Relaxed surfaces of CsBi8Zr8W60 (Cmmm)

Miller indices refer to the conventional cell with roughly a = 4.5 Å, b = 140.5 Å, c = 4.5 Å. A slab's termination, or an adsorbate's site, needn't be the most stable one. Unless it was free, the lattice is the bulk crystal's, which may come from another functional.

A (130) slab (24 Bi, 3 Cs, 180 W and 24 Zr atoms), relaxed in r2SCAN+rVV10 with the first 131 atoms held:
231
Lattice="4.4947 0 0 0 70.1314 0 0 0 32.2947" pbc="T T F"
Bi 2.247 8.598 12.42
W 0 31.901 12.413
W 0 55.612 12.446
W 2.247 33.473 12.565
W 2.247 57.221 12.601
Zr 0 11.118 12.664
W 0 35.036 12.716
W 0 58.729 12.747
W 2.247 12.915 12.837
W 2.247 36.608 12.868
Zr 2.247 60.528 12.92
W 0 14.423 12.983
W 0 38.171 13.019
W 2.247 16.032 13.138
W 2.247 39.743 13.171
Bi 0 63.046 13.164
W 0 17.568 13.287
W 0 41.306 13.322
W 2.247 19.151 13.44
Zr 2.247 65.338 13.385
W 2.247 42.876 13.473
W 0 20.711 13.59
W 0 44.441 13.624
Bi 0 67.588 13.602
W 2.247 22.285 13.742
W 2.247 46.01 13.776
W 0 23.849 13.893
W 0 47.579 13.927
W 2.247 25.417 14.045
W 2.247 49.143 14.079
Bi 0 3.84 14.219
W 0 26.987 14.196
W 0 50.717 14.231
W 2.247 28.551 14.348
Zr 2.247 6.09 14.436
W 2.247 52.277 14.381
W 0 30.122 14.499
W 0 53.86 14.534
Bi 0 8.382 14.657
W 2.247 31.685 14.65
W 2.247 55.396 14.682
W 0 33.257 14.802
W 0 57.004 14.838
Zr 2.247 10.9 14.901
W 2.247 34.82 14.953
W 2.247 58.513 14.983
W 0 12.699 15.074
W 0 36.392 15.105
W 2.247 14.207 15.22
Zr 0 60.31 15.157
W 2.247 37.955 15.256
W 0 15.816 15.375
W 0 39.527 15.408
Bi 2.247 62.83 15.4
W 2.247 17.352 15.524
W 2.247 41.09 15.559
Zr 0 65.14 15.623
W 0 18.935 15.677
W 0 42.66 15.71
W 2.247 20.495 15.827
Bi 2.247 67.372 15.839
W 2.247 44.225 15.861
W 0 22.069 15.979
W 0 45.794 16.013
Cs 0 0.432 16.147
W 2.247 23.633 16.13
W 2.247 47.363 16.164
W 0 25.201 16.282
W 0 48.927 16.315
W 2.247 26.771 16.433
Bi 2.247 3.624 16.456
W 2.247 50.501 16.467
W 0 28.335 16.584
W 0 52.061 16.618
Zr 0 5.856 16.671
W 2.247 29.906 16.736
W 2.247 53.643 16.771
Bi 2.247 8.165 16.894
W 0 31.469 16.887
W 0 55.18 16.919
W 2.247 33.041 17.039
Zr 0 10.686 17.138
W 2.247 56.789 17.075
W 0 34.604 17.19
W 0 58.297 17.22
W 2.247 12.483 17.311
W 2.247 36.176 17.342
Zr 2.247 60.096 17.394
W 0 13.991 17.457
W 0 37.739 17.493
W 2.247 15.6 17.612
W 2.247 39.311 17.644
Bi 0 62.614 17.637
W 0 17.136 17.761
W 0 40.874 17.795
W 2.247 18.719 17.913
W 2.247 42.444 17.947
Zr 2.247 64.906 17.859
W 0 20.279 18.064
W 0 44.009 18.098
Bi 0 67.156 18.076
W 2.247 21.853 18.216
W 2.247 45.578 18.25
W 0 23.417 18.367
W 0 47.147 18.401
W 2.247 24.985 18.519
W 2.247 48.711 18.552
Bi 0 3.408 18.692
W 0 26.555 18.67
W 0 50.285 18.704
W 2.247 28.119 18.821
Zr 2.247 5.658 18.91
W 2.247 51.845 18.855
W 0 29.69 18.973
W 0 53.427 19.008
Bi 0 7.949 19.131
W 2.247 31.253 19.124
W 2.247 54.964 19.156
W 0 32.825 19.276
W 0 56.572 19.312
Zr 2.247 10.467 19.374
W 2.247 34.388 19.427
W 0 12.267 19.548
W 2.247 58.081 19.457
W 0 35.96 19.579
Zr 0 59.878 19.631
W 2.247 13.775 19.694
W 2.247 37.523 19.73
W 0 15.384 19.849
W 0 39.095 19.881
Bi 2.247 62.398 19.874
Zr 0 12.063 8.025
W 2.247 13.662 8.426
W 0 15.046 8.625
W 2.247 16.616 8.74
W 0 18.102 8.914
W 2.247 19.639 9.056
W 0 21.18 9.215
Bi 0 5.147 9.261
Bi 0 9.24 9.342
W 2.247 22.741 9.369
W 0 24.296 9.524
W 2.247 25.861 9.674
W 0 27.423 9.824
Zr 2.247 7.139 9.935
W 2.247 28.987 9.973
W 0 30.549 10.12
Zr 2.247 11.307 10.271
W 2.247 32.114 10.271
W 0 33.677 10.421
W 0 13.191 10.575
W 2.247 35.245 10.574
W 0 36.812 10.726
W 2.247 14.699 10.77
Bi 2.247 63.237 10.836
Bi 2.247 67.465 10.788
Cs 0 0.773 10.912
W 0 16.302 10.92
W 2.247 38.382 10.876
W 0 39.947 11.028
W 2.247 17.834 11.071
W 0 19.409 11.216
W 2.247 41.516 11.178
Zr 0 65.594 11.235
W 0 43.079 11.33
W 2.247 20.96 11.367
W 0 22.522 11.515
W 2.247 44.649 11.483
Bi 2.247 4.286 11.618
W 0 46.214 11.634
W 2.247 24.083 11.668
W 0 25.645 11.817
W 2.247 47.79 11.791
W 0 49.357 11.94
W 2.247 27.21 11.969
W 0 28.773 12.119
W 2.247 50.939 12.092
W 0 52.497 12.227
Zr 0 6.425 12.25
W 2.247 30.339 12.268
W 2.247 54.075 12.384
W 2.247 16.92 19.911
W 2.247 40.656 20.027
Zr 0 64.571 20.044
W 0 18.499 20.068
W 2.247 20.057 20.202
W 0 42.222 20.176
W 2.247 43.786 20.326
W 0 21.639 20.355
W 2.247 23.206 20.504
W 0 45.35 20.478
W 2.247 46.912 20.627
W 0 24.781 20.66
Bi 2.247 66.709 20.676
W 2.247 26.346 20.812
W 0 48.474 20.78
W 2.247 50.036 20.928
W 0 27.917 20.965
Zr 0 5.401 21.06
W 2.247 29.479 21.117
W 0 51.586 21.078
W 2.247 53.161 21.223
W 0 31.048 21.267
Cs 0 0.091 21.382
W 2.247 32.614 21.418
W 0 54.694 21.374
Bi 2.247 3.531 21.507
Bi 2.247 7.759 21.459
W 2.247 56.296 21.524
W 0 34.183 21.569
W 2.247 35.75 21.721
W 0 57.804 21.72
W 0 37.318 21.873
W 2.247 38.882 22.024
Zr 2.247 59.689 22.023
W 0 40.447 22.174
W 2.247 42.008 22.322
Zr 2.247 63.856 22.36
W 0 43.573 22.471
W 2.247 45.135 22.621
W 0 46.699 22.77
W 2.247 48.255 22.925
Bi 0 61.756 22.953
Bi 0 65.849 23.034
W 0 49.815 23.08
W 2.247 51.356 23.239
W 0 52.894 23.381
W 2.247 54.38 23.554
W 0 55.949 23.67
W 2.247 57.334 23.869
Zr 0 58.933 24.269

A (021) slab (24 Bi, 3 Cs, 180 W and 24 Zr atoms), relaxed in r2SCAN+rVV10 with the first 82 atoms held:
231
Lattice="4.4946 0 0 -2.2473 69.9512 0 0 0 29.7353" pbc="T T F"
Bi 0 3.345 12.52
W 0 39.051 12.473
W 2.247 37.475 12.575
W 0 35.908 12.675
W 2.247 34.332 12.777
W 0 32.765 12.878
Bi 2.247 66.895 12.932
W 2.247 31.189 12.979
W 0 29.622 13.08
Zr 0 64.64 13.077
W 2.247 28.047 13.182
Bi 2.247 62.342 13.225
W 0 26.479 13.283
W 2.247 24.905 13.384
Zr 0 59.818 13.388
W 0 23.332 13.485
W 2.247 58.014 13.504
W 2.247 21.765 13.586
W 0 56.502 13.601
W 0 20.186 13.688
W 2.247 54.889 13.705
W 2.247 18.623 13.788
W 0 53.349 13.804
W 0 17.036 13.891
W 2.247 51.762 13.907
W 2.247 15.496 13.99
W 0 50.198 14.007
W 0 13.883 14.094
W 2.247 48.62 14.109
W 2.247 12.371 14.191
W 0 47.052 14.21
Zr 0 10.569 14.307
W 2.247 45.479 14.311
W 0 43.905 14.412
Bi 2.247 8.042 14.47
W 2.247 42.337 14.513
Zr 0 5.727 14.619
W 0 40.763 14.615
W 2.247 39.195 14.716
Bi 2.247 3.488 14.763
W 0 37.619 14.817
W 2.247 36.053 14.918
Cs 0 0.289 14.969
W 0 34.476 15.02
W 2.247 32.909 15.12
W 0 31.333 15.222
Bi 0 67.04 15.175
W 2.247 29.766 15.323
Zr 2.247 64.802 15.319
W 0 28.192 15.424
W 2.247 26.623 15.525
Bi 0 62.487 15.468
W 0 25.05 15.627
Zr 2.247 59.96 15.631
W 2.247 23.477 15.728
W 0 58.158 15.747
W 0 21.909 15.829
W 2.247 56.646 15.844
W 2.247 20.331 15.93
W 0 55.033 15.948
W 0 18.767 16.031
W 2.247 53.493 16.047
W 2.247 17.18 16.133
W 0 51.906 16.149
W 0 15.64 16.232
W 2.247 14.027 16.336
W 2.247 50.342 16.25
W 0 12.515 16.434
W 0 48.764 16.352
Zr 2.247 10.711 16.55
W 2.247 47.196 16.453
W 0 45.624 16.554
Bi 0 8.186 16.712
W 2.247 44.05 16.655
W 0 42.481 16.756
Zr 2.247 5.889 16.86
W 2.247 40.907 16.858
Bi 0 3.633 17.006
W 0 39.34 16.958
W 2.247 37.764 17.06
W 0 36.197 17.161
W 2.247 34.621 17.262
Bi 2.247 60.308 7.356
Bi 2.247 64.224 7.642
Zr 0 62.4 7.979
W 2.247 33.968 8.449
W 0 35.446 8.412
W 0 32.393 8.51
W 2.247 30.877 8.587
W 0 29.306 8.687
W 2.247 27.768 8.792
Zr 0 59.082 8.765
W 0 26.195 8.9
W 2.247 24.636 9
W 2.247 57.444 8.994
W 0 23.056 9.104
W 2.247 21.499 9.202
W 0 56.044 9.234
Bi 2.247 8.212 9.337
W 0 19.925 9.298
W 2.247 54.47 9.304
W 2.247 18.382 9.387
W 0 52.971 9.426
W 0 16.821 9.495
W 2.247 51.409 9.511
Zr 0 10.563 9.58
W 2.247 15.315 9.568
W 0 49.867 9.622
W 2.247 12.339 9.698
W 0 13.728 9.687
W 2.247 48.303 9.722
W 0 46.749 9.824
Bi 2.247 3.782 9.915
W 2.247 45.186 9.921
W 0 43.627 10.028
Cs 2.247 69.869 9.976
W 2.247 42.065 10.129
Zr 0 5.879 10.23
W 0 40.483 10.236
W 2.247 38.913 10.319
Bi 0 66.253 10.251
W 2.247 35.81 10.384
W 0 37.337 10.363
W 2.247 32.618 10.645
W 0 34.182 10.552
W 0 31.032 10.749
Zr 2.247 64.307 10.719
W 2.247 29.472 10.845
Bi 0 61.95 10.785
W 0 27.896 10.95
Zr 2.247 59.659 10.996
W 0 24.762 11.15
W 2.247 26.334 11.05
W 0 57.81 11.245
W 2.247 23.198 11.252
W 0 21.63 11.35
W 2.247 56.297 11.371
W 2.247 20.062 11.453
W 0 54.695 11.482
W 0 18.503 11.553
W 2.247 53.158 11.582
W 2.247 16.924 11.661
W 0 51.583 11.677
W 0 15.383 11.754
W 2.247 50.024 11.776
Zr 2.247 10.43 11.937
W 0 12.246 11.9
W 2.247 13.775 11.854
W 0 48.459 11.876
W 2.247 46.892 11.976
Bi 0 8.1 12.083
W 0 45.327 12.076
W 2.247 43.756 12.178
W 0 42.187 12.278
Zr 2.247 5.748 12.439
W 2.247 40.615 12.379
W 0 33.056 17.357
W 2.247 31.482 17.458
W 0 29.912 17.558
W 2.247 28.34 17.66
W 0 26.773 17.76
Zr 0 64.657 17.785
Bi 2.247 66.736 17.764
W 2.247 25.204 17.861
W 0 23.638 17.959
W 2.247 58.244 18.012
Zr 0 60.112 17.998
Bi 2.247 62.386 18.049
W 2.247 22.072 18.061
W 0 56.728 18.077
W 0 20.507 18.161
W 2.247 55.126 18.177
W 2.247 18.949 18.263
W 0 53.59 18.276
W 0 17.373 18.355
W 2.247 52.016 18.385
W 2.247 15.836 18.457
W 0 50.459 18.485
W 0 14.233 18.568
W 2.247 48.895 18.585
W 2.247 12.722 18.705
W 0 47.327 18.684
W 2.247 45.767 18.786
Zr 0 10.862 18.918
W 0 44.193 18.889
W 2.247 42.634 18.986
W 0 41.048 19.091
Zr 0 6.352 19.185
Bi 2.247 8.687 19.239
W 2.247 39.486 19.184
W 0 34.753 19.415
W 2.247 36.331 19.371
W 0 37.86 19.353
W 2.247 33.185 19.499
Bi 2.247 4.337 19.622
W 0 31.602 19.608
W 2.247 30.041 19.709
W 0 28.477 19.814
W 2.247 26.916 19.913
W 0 25.354 20.014
W 2.247 23.785 20.109
W 0 22.227 20.211
W 2.247 56.753 20.232
W 2.247 20.659 20.313
W 0 58.171 20.295
Zr 2.247 59.817 20.308
W 0 19.119 20.429
W 2.247 53.683 20.439
W 0 55.184 20.369
W 2.247 17.56 20.516
W 0 16.063 20.638
W 2.247 50.59 20.64
W 0 52.126 20.554
W 2.247 14.492 20.709
W 0 49.015 20.739
W 2.247 47.465 20.832
Zr 2.247 63.076 20.813
W 0 13.098 20.948
W 0 45.891 20.944
Bi 0 64.947 20.877
W 2.247 44.353 21.046
W 0 42.784 21.148
Zr 2.247 11.46 21.2
W 2.247 41.269 21.227
Cs 2.247 67.898 21.199
W 2.247 38.22 21.324
W 0 39.696 21.288
Bi 0 61.056 21.725
Zr 2.247 8.143 22.016
Bi 0 6.282 22.237
Bi 0 10.253 22.633

A (130) slab (24 Bi, 3 Cs, 180 W and 24 Zr atoms), relaxed in r2SCAN+rVV10 with the first 151 atoms held:
231
Lattice="4.4947 0 0 0 70.1314 0 0 0 33.6587" pbc="T T F"
W 0 25.633 12.49
W 0 49.359 12.524
W 2.247 27.203 12.642
Bi 2.247 4.056 12.664
W 2.247 50.933 12.676
W 0 28.767 12.793
W 0 52.493 12.826
Zr 0 6.288 12.879
W 2.247 30.338 12.944
W 2.247 54.076 12.979
Bi 2.247 8.598 13.102
W 0 31.901 13.095
W 0 55.612 13.128
W 2.247 33.473 13.247
Zr 0 11.118 13.346
W 2.247 57.221 13.283
W 0 35.036 13.398
W 0 58.729 13.429
W 2.247 12.915 13.519
W 2.247 36.608 13.55
Zr 2.247 60.528 13.602
W 0 14.423 13.665
W 0 38.171 13.701
W 2.247 16.032 13.82
Bi 0 63.046 13.846
W 2.247 39.743 13.853
W 0 17.568 13.969
W 0 41.306 14.004
W 2.247 19.151 14.122
Zr 2.247 65.338 14.067
W 2.247 42.876 14.155
W 0 20.711 14.272
W 0 44.441 14.306
Bi 0 67.588 14.284
W 2.247 22.285 14.424
W 2.247 46.01 14.458
W 0 23.849 14.575
W 0 47.579 14.61
W 2.247 25.417 14.727
W 2.247 49.143 14.761
Bi 0 3.84 14.901
W 0 26.987 14.878
W 0 50.717 14.913
W 2.247 28.551 15.03
Zr 2.247 6.09 15.118
W 2.247 52.277 15.063
W 0 30.122 15.181
W 0 53.86 15.216
Bi 0 8.382 15.339
W 2.247 31.685 15.332
W 2.247 55.396 15.364
W 0 33.257 15.484
W 0 57.004 15.52
Zr 2.247 10.9 15.583
W 2.247 34.82 15.635
W 2.247 58.513 15.665
W 0 12.699 15.756
W 0 36.392 15.787
Zr 0 60.31 15.839
W 2.247 14.207 15.902
W 2.247 37.955 15.938
W 0 15.816 16.057
W 0 39.527 16.09
Bi 2.247 62.83 16.082
W 2.247 17.352 16.206
W 2.247 41.09 16.241
Zr 0 65.14 16.306
W 0 18.935 16.359
W 0 42.66 16.392
W 2.247 20.495 16.509
W 2.247 44.225 16.543
Bi 2.247 67.372 16.521
W 0 22.069 16.661
W 0 45.794 16.695
Cs 0 0.432 16.829
W 2.247 23.633 16.812
W 2.247 47.363 16.846
W 0 25.201 16.964
W 0 48.927 16.997
Bi 2.247 3.624 17.138
W 2.247 26.771 17.115
W 2.247 50.501 17.149
W 0 28.335 17.267
W 0 52.061 17.3
Zr 0 5.856 17.353
W 2.247 29.906 17.418
W 2.247 53.643 17.453
Bi 2.247 8.165 17.576
W 0 31.469 17.569
W 0 55.18 17.601
W 2.247 33.041 17.721
Zr 0 10.686 17.82
W 2.247 56.789 17.757
W 0 34.604 17.872
W 0 58.297 17.902
W 2.247 12.483 17.993
W 2.247 36.176 18.024
W 0 13.991 18.139
Zr 2.247 60.096 18.076
W 0 37.739 18.175
W 2.247 15.6 18.294
W 2.247 39.311 18.326
Bi 0 62.614 18.319
W 0 17.136 18.443
W 0 40.874 18.477
Zr 2.247 64.906 18.541
W 2.247 18.719 18.595
W 2.247 42.444 18.629
W 0 20.279 18.746
W 0 44.009 18.78
Bi 0 67.156 18.758
W 2.247 21.853 18.898
W 2.247 45.578 18.932
W 0 23.417 19.049
W 0 47.147 19.083
W 2.247 24.985 19.201
W 2.247 48.711 19.234
Bi 0 3.408 19.375
W 0 26.555 19.352
W 0 50.285 19.386
W 2.247 28.119 19.503
W 2.247 51.845 19.537
Zr 2.247 5.658 19.592
W 0 29.69 19.655
W 0 53.427 19.69
Bi 0 7.949 19.813
W 2.247 31.253 19.806
W 2.247 54.964 19.838
W 0 32.825 19.958
W 0 56.572 19.994
Zr 2.247 10.467 20.056
W 2.247 34.388 20.109
W 2.247 58.081 20.139
W 0 12.267 20.23
W 0 35.96 20.261
Zr 0 59.878 20.313
W 2.247 13.775 20.376
W 2.247 37.523 20.412
W 0 15.384 20.531
W 0 39.095 20.563
Bi 2.247 62.398 20.556
W 2.247 16.92 20.68
W 2.247 40.658 20.714
W 0 18.503 20.832
Zr 0 64.708 20.779
W 0 42.228 20.866
W 2.247 20.063 20.983
W 2.247 43.793 21.017
Bi 2.247 66.939 20.995
W 0 21.637 21.135
W 0 45.362 21.169
Bi 2.247 10.911 7.215
Bi 2.247 6.948 7.484
Zr 0 8.796 7.756
Zr 0 12.044 8.698
W 2.247 13.662 9.017
W 0 15.042 9.309
W 2.247 16.607 9.43
W 0 18.098 9.599
W 2.247 19.649 9.735
W 0 21.18 9.898
W 2.247 22.74 10.048
Bi 0 4.862 10.052
W 0 24.289 10.199
W 2.247 25.857 10.347
Zr 2.247 6.885 10.506
W 0 27.416 10.5
Bi 0 9.233 10.559
W 2.247 28.982 10.651
W 0 30.546 10.801
Zr 2.247 11.362 10.96
W 2.247 32.114 10.953
W 0 33.678 11.104
W 0 13.205 11.25
W 2.247 35.246 11.256
W 2.247 14.707 11.441
W 0 36.813 11.407
W 0 16.303 11.605
W 2.247 38.382 11.557
W 0 39.947 11.71
W 2.247 17.834 11.754
Cs 0 1.007 11.904
W 0 19.405 11.898
W 2.247 41.516 11.861
W 2.247 20.957 12.048
W 0 43.081 12.014
W 0 22.518 12.196
W 2.247 44.655 12.166
W 2.247 24.079 12.347
W 0 46.225 12.314
W 2.247 47.796 12.461
W 2.247 23.199 21.198
W 0 24.771 21.345
W 2.247 46.917 21.312
W 2.247 26.341 21.493
W 0 48.478 21.463
W 0 27.915 21.645
W 2.247 50.038 21.61
W 2.247 29.48 21.798
W 0 51.59 21.761
Cs 0 69.989 21.754
W 0 31.049 21.949
W 2.247 53.161 21.904
W 2.247 32.613 22.101
W 0 54.692 22.053
W 2.247 56.289 22.217
W 0 34.183 22.252
W 2.247 35.749 22.403
W 0 57.791 22.409
W 0 37.317 22.555
W 2.247 38.882 22.706
Zr 2.247 59.633 22.698
W 0 40.45 22.858
W 2.247 42.014 23.007
Bi 0 61.762 23.1
W 0 43.58 23.159
Zr 2.247 64.111 23.152
W 2.247 45.139 23.311
W 0 46.707 23.459
W 2.247 48.256 23.611
Bi 0 66.133 23.607
W 0 49.816 23.761
W 2.247 51.347 23.924
W 0 52.898 24.059
W 2.247 54.389 24.228
W 0 55.953 24.35
W 2.247 57.334 24.641
Zr 0 58.951 24.961
Zr 0 62.2 25.902
Bi 2.247 64.048 26.174
Bi 2.247 60.085 26.444

A (041) slab (24 Bi, 3 Cs, 180 W and 24 Zr atoms), relaxed in r2SCAN+rVV10 with the first 156 atoms held:
231
Lattice="4.4946 0 0 -2.2473 70.3831 0 0 0 33.8093" pbc="T T F"
W 0 24.881 12.438
W 0 42.344 12.455
Bi 0 6.271 12.569
W 2.247 23.317 12.64
Zr 2.247 58.444 12.648
W 2.247 40.786 12.656
W 0 21.754 12.841
Zr 2.247 3.987 12.863
W 0 39.221 12.857
W 0 56.653 12.878
W 2.247 20.196 13.041
W 2.247 37.663 13.058
W 2.247 55.15 13.072
Bi 0 1.745 13.152
W 0 18.627 13.243
W 0 36.097 13.26
W 0 53.547 13.278
W 2.247 17.073 13.444
W 2.247 34.54 13.46
W 2.247 52.017 13.476
W 0 15.496 13.647
W 0 32.973 13.662
W 0 50.44 13.679
W 2.247 13.965 13.844
W 2.247 31.416 13.863
W 2.247 48.885 13.879
Bi 2.247 65.767 13.971
W 0 12.362 14.05
W 0 29.85 14.064
W 0 47.317 14.081
W 2.247 10.86 14.244
W 2.247 28.292 14.265
W 2.247 45.759 14.281
Zr 0 63.525 14.259
Zr 0 9.069 14.474
W 0 26.727 14.466
W 0 44.195 14.483
Bi 2.247 61.242 14.553
W 2.247 25.168 14.667
W 2.247 42.631 14.684
Bi 2.247 6.558 14.798
W 0 23.604 14.868
W 0 41.073 14.885
Zr 0 58.733 14.877
Zr 0 4.256 15.094
W 2.247 22.041 15.07
W 2.247 39.508 15.086
W 2.247 56.94 15.107
W 0 20.483 15.27
W 0 37.95 15.287
W 0 55.437 15.301
Bi 2.247 2.032 15.381
W 2.247 18.914 15.472
W 2.247 36.384 15.489
W 2.247 53.834 15.507
W 0 17.36 15.673
W 0 34.827 15.689
W 0 52.304 15.704
Cs 2.247 69.235 15.79
W 2.247 15.783 15.876
W 2.247 33.26 15.891
W 2.247 50.727 15.908
W 0 14.252 16.073
W 0 31.703 16.091
W 0 49.172 16.108
Bi 0 66.055 16.2
W 2.247 12.649 16.279
W 2.247 30.137 16.293
W 2.247 47.604 16.31
W 0 11.147 16.473
W 0 28.579 16.494
W 0 46.046 16.51
Zr 2.247 63.83 16.486
Zr 2.247 9.354 16.704
W 2.247 27.014 16.695
W 2.247 44.482 16.712
Bi 0 61.529 16.782
W 0 25.455 16.896
W 0 42.918 16.913
Bi 0 6.845 17.027
W 2.247 23.891 17.097
W 2.247 41.36 17.114
Zr 2.247 59.018 17.106
Zr 2.247 4.561 17.321
W 0 22.328 17.299
W 0 39.795 17.315
W 0 57.227 17.336
W 2.247 20.77 17.499
W 2.247 38.237 17.516
W 2.247 55.724 17.53
Bi 0 2.319 17.609
W 0 19.201 17.701
W 0 36.671 17.718
W 0 54.122 17.736
W 2.247 17.647 17.901
W 2.247 35.114 17.918
W 2.247 52.591 17.933
W 0 16.07 18.105
W 0 33.547 18.12
W 0 51.014 18.137
W 2.247 14.539 18.302
W 2.247 31.99 18.32
W 2.247 49.459 18.337
Bi 2.247 66.341 18.429
W 0 12.937 18.508
W 0 30.424 18.522
W 0 47.891 18.539
W 2.247 11.434 18.702
W 2.247 28.866 18.723
W 2.247 46.333 18.739
Zr 0 64.1 18.717
Zr 0 9.643 18.932
W 0 27.301 18.924
W 0 44.769 18.941
Bi 2.247 61.816 19.011
W 2.247 25.742 19.125
W 2.247 43.205 19.142
Bi 2.247 7.132 19.256
W 0 24.178 19.326
W 0 41.647 19.343
Zr 0 59.307 19.334
W 2.247 22.615 19.528
W 2.247 40.082 19.544
Zr 0 4.83 19.552
W 2.247 57.514 19.565
W 0 21.057 19.728
W 0 38.524 19.745
Bi 2.247 2.606 19.838
W 0 56.012 19.759
W 2.247 19.488 19.93
W 2.247 36.958 19.947
W 2.247 54.409 19.965
W 0 17.934 20.13
W 0 35.401 20.147
W 0 52.878 20.162
Cs 2.247 69.809 20.248
W 2.247 16.357 20.333
W 2.247 33.834 20.349
W 2.247 51.301 20.365
W 0 14.826 20.531
W 0 32.277 20.549
W 0 49.746 20.566
W 2.247 13.223 20.737
Bi 0 66.629 20.657
W 2.247 30.711 20.751
W 2.247 48.178 20.768
W 0 11.721 20.931
Zr 2.247 64.404 20.944
W 0 29.153 20.952
W 0 46.62 20.968
Zr 2.247 9.928 21.161
W 2.247 27.588 21.153
W 2.247 45.057 21.17
Bi 0 62.103 21.24
W 0 26.029 21.354
W 0 43.493 21.371
Zr 2.247 57.236 7.911
W 0 55.702 8.459
W 2.247 54.342 8.735
W 0 52.792 8.896
Bi 2.247 60.08 8.939
Bi 2.247 64.019 8.907
W 2.247 51.319 9.122
W 0 49.797 9.31
W 2.247 48.268 9.521
Zr 0 62.132 9.591
W 0 46.718 9.72
W 2.247 45.17 9.926
W 0 43.614 10.122
Zr 0 58.107 10.148
W 2.247 42.058 10.322
W 0 40.498 10.521
W 2.247 56.299 10.593
Cs 2.247 67.956 10.634
W 2.247 38.942 10.721
W 0 37.382 10.923
W 0 54.797 10.864
W 2.247 35.824 11.124
W 2.247 53.198 11.073
W 0 34.261 11.326
W 0 51.672 11.272
Bi 0 64.982 11.372
W 2.247 32.699 11.528
W 2.247 50.104 11.466
W 0 31.134 11.729
W 0 48.562 11.666
W 2.247 29.572 11.93
W 2.247 47.005 11.862
Zr 2.247 62.968 12.026
W 0 28.003 12.126
W 0 45.453 12.063
Bi 0 60.696 12.087
W 2.247 26.446 12.322
W 2.247 43.897 12.26
W 2.247 24.477 21.549
W 2.247 41.928 21.487
Bi 0 7.737 21.648
Zr 2.247 5.438 21.739
W 0 22.922 21.746
W 0 40.37 21.683
W 2.247 21.37 21.947
W 2.247 38.802 21.879
W 0 19.815 22.143
W 0 37.24 22.081
W 2.247 18.273 22.342
W 2.247 35.675 22.281
Bi 0 3.347 22.447
W 0 16.705 22.537
W 0 34.113 22.483
W 2.247 15.179 22.736
W 2.247 32.55 22.685
W 0 13.581 22.947
W 0 30.992 22.887
W 2.247 29.432 23.088
W 2.247 12.081 23.232
W 0 27.877 23.288
W 2.247 26.317 23.487
Zr 0 10.294 23.684
W 0 24.762 23.687
W 2.247 23.206 23.883
Zr 0 6.333 24.121
W 0 21.659 24.089
W 2.247 20.111 24.288
W 0 18.584 24.499
W 2.247 17.065 24.687
Bi 2.247 4.469 24.805
Bi 2.247 8.381 24.829
W 0 15.596 24.916
W 2.247 14.05 25.077
W 0 12.696 25.362
Zr 2.247 11.191 25.954
